Relaxed structures from a DFT study of interstitial Fe in Al2O3 (R-3c)

They can include metastable forms, forms that only their symmetry keeps from distorting, and reference structures, such as a clean host or a free molecule. Many lattices were held, and may come from another functional. Learned potentials proposed many of the starting structures, and made any amorphous part.

A supercell with the defect (76 Al, 1 Fe and 114 O atoms, charge +1, net moment 3 μB), relaxed in HSE06:
191
Lattice="4.7596 10.9917 -4.3321 7.1393 -9.6178 -4.3321 -11.8989 -1.374 -4.3321" pbc="T T T"
Al -0.005 0.027 -11.084
Al 0.014 -2.751 -10.857
Al -2.385 1.383 -10.594
Al 2.384 1.377 -10.591
O -0.935 -4.192 -9.798
O 1.732 -2.834 -9.808
O -0.79 -1.22 -9.794
O -3.125 -5.392 -9.746
O -3.102 -2.864 -9.744
O 4.054 -1.258 -9.75
O -3.318 0.018 -9.748
O 1.446 -0.003 -9.748
O 6.223 0.003 -9.742
O -0.728 1.28 -9.747
O 4.032 1.261 -9.746
O -3.108 2.863 -9.749
O 1.652 2.861 -9.748
O -0.923 4.128 -9.75
O -3.106 5.382 -9.747
Al 0.008 -5.557 -8.909
Al -4.781 -5.505 -8.907
Al 7.139 -1.376 -8.905
Al -2.44 -1.345 -8.902
Al 2.429 -1.34 -8.913
Al -4.757 2.748 -8.907
Al 4.76 2.745 -8.903
Al 0.003 2.771 -8.908
Al -2.375 6.867 -8.908
Fe 0.001 -2.747 -8.665
Al -4.76 -8.241 -8.426
Al -2.428 -4.156 -8.415
Al 2.44 -4.151 -8.427
Al -4.782 0.015 -8.421
Al 4.781 0.009 -8.421
Al 9.507 0.009 -8.434
Al -0.008 0.062 -8.419
Al -2.376 4.121 -8.427
Al 2.381 4.12 -8.422
Al -4.742 8.251 -8.437
O -3.836 -9.612 -7.582
O -6.41 -8.355 -7.582
O -1.653 -8.357 -7.58
O -4.032 -6.757 -7.583
O 0.728 -6.775 -7.582
O -6.223 -5.499 -7.586
O -1.447 -5.493 -7.58
O 3.318 -5.514 -7.581
O -4.053 -4.238 -7.579
O 5.489 -4.236 -7.583
O -6.415 -2.634 -7.581
O 3.102 -2.631 -7.585
O 7.864 -2.637 -7.581
O -3.858 -1.361 -7.579
O 5.685 -1.374 -7.58
O 10.435 -1.392 -7.629
O -6.419 -0.109 -7.579
O -1.655 -0.12 -7.58
O 3.125 -0.104 -7.582
O 7.872 -0.112 -7.574
O -4.033 1.488 -7.58
O 0.736 1.505 -7.58
O 5.494 1.49 -7.579
O 10.246 1.489 -7.589
O -1.455 2.748 -7.583
O 3.305 2.749 -7.581
O 8.062 2.749 -7.581
O -6.218 2.75 -7.576
O -4.025 4.005 -7.584
O 0.729 4.016 -7.586
O 5.488 4.007 -7.583
O -6.385 5.605 -7.633
O -1.649 5.606 -7.582
O 3.102 5.605 -7.58
O -3.829 6.869 -7.594
O 0.919 6.869 -7.579
O -1.649 8.131 -7.581
O -6.419 8.152 -7.631
O -4.032 9.727 -7.576
O 0.789 -4.276 -7.535
O -1.73 -2.662 -7.521
O 0.935 -1.303 -7.529
Al -4.728 5.485 -6.754
Al -7.137 -6.871 -6.741
Al -2.384 -6.874 -6.738
Al 2.385 -6.879 -6.735
Al 9.499 -2.764 -6.75
Al -4.773 -2.747 -6.734
Al 4.764 -2.75 -6.739
Al -7.144 1.373 -6.738
Al -2.381 1.381 -6.737
Al 2.386 1.382 -6.735
Al 7.139 1.378 -6.737
Al -0.001 5.493 -6.74
Al 4.754 5.479 -6.742
Al -2.376 9.616 -6.737
Al -0.014 -2.745 -6.472
Al 2.377 -9.617 -6.256
Al -4.763 -5.494 -6.259
Al 4.76 -5.5 -6.259
Al -7.138 -1.371 -6.257
Al 7.135 -1.372 -6.257
Al -9.526 2.74 -6.261
Al -4.758 2.741 -6.259
Al 0.004 2.749 -6.259
Al 4.76 2.745 -6.257
Al -2.367 6.869 -6.262
Al 2.363 6.866 -6.254
Al 7.151 6.857 -6.256
Al 0.004 -5.523 -6.245
Al -2.411 -1.363 -6.242
Al 2.4 -1.358 -6.247
O 4.03 -9.727 -5.415
O 1.65 -8.132 -5.415
O 6.411 -8.13 -5.413
O -0.924 -6.875 -5.414
O 3.837 -6.871 -5.415
O -3.107 -5.606 -5.421
O 1.653 -5.61 -5.407
O 6.405 -5.612 -5.417
O -5.49 -4.01 -5.416
O -0.72 -4.03 -5.365
O 4.027 -4.01 -5.422
O -8.059 -2.748 -5.417
O -3.31 -2.747 -5.403
O 1.464 -2.73 -5.368
O 6.214 -2.748 -5.416
O -10.242 -1.483 -5.416
O -5.49 -1.484 -5.414
O -0.755 -1.484 -5.363
O 4.035 -1.485 -5.415
O -7.869 0.106 -5.411
O -3.115 0.117 -5.413
O 1.653 0.115 -5.406
O 6.41 0.114 -5.414
O -10.444 1.373 -5.416
O -5.684 1.374 -5.413
O -0.921 1.371 -5.421
O 3.838 1.374 -5.415
O -7.875 2.617 -5.417
O -3.107 2.634 -5.416
O 1.653 2.637 -5.416
O 6.404 2.64 -5.411
O -5.484 4.242 -5.417
O -0.72 4.23 -5.417
O 4.029 4.231 -5.416
O -3.281 5.483 -5.417
O 1.456 5.495 -5.413
O 6.216 5.489 -5.417
O 4.027 6.749 -5.437
O -0.725 6.756 -5.415
O 1.647 8.359 -5.414
O 6.42 8.356 -5.438
O 3.833 9.626 -5.437
Al 4.76 8.244 -4.695
Al 4.759 -8.239 -4.575
Al -2.397 -4.129 -4.559
Al 2.392 -4.131 -4.562
Al -9.521 0.002 -4.574
Al -4.764 0.001 -4.569
Al 0.001 0.017 -4.56
Al 4.76 0.001 -4.571
Al -2.358 4.107 -4.575
Al 2.376 4.119 -4.574
Al 2.38 -6.874 -4.09
Al -4.764 -2.745 -4.089
Al 4.76 -2.746 -4.091
Al -7.142 1.351 -4.089
Al -2.383 1.374 -4.09
Al 2.383 1.377 -4.09
Al -0.001 5.495 -4.093
Al 4.758 5.479 -4.104
Al 0 -2.748 -3.969
O 3.304 0.001 -3.251
O -1.645 2.856 -3.253
O 3.107 5.381 -3.258
O 3.11 -5.387 -3.249
O 0.927 -4.13 -3.228
O -1.661 -2.86 -3.226
O 3.113 -2.863 -3.25
O -4.033 -1.26 -3.249
O 0.733 -1.253 -3.227
O -6.216 -0.006 -3.247
O -1.457 0.007 -3.248
O -4.031 1.259 -3.248
O 0.73 1.265 -3.248
O 3.107 2.859 -3.249
O 0.922 4.122 -3.249
Al -2.392 -1.361 -2.408
Al 2.397 -1.37 -2.41
Al 0 2.751 -2.407
Al 0.005 0.017 -1.922
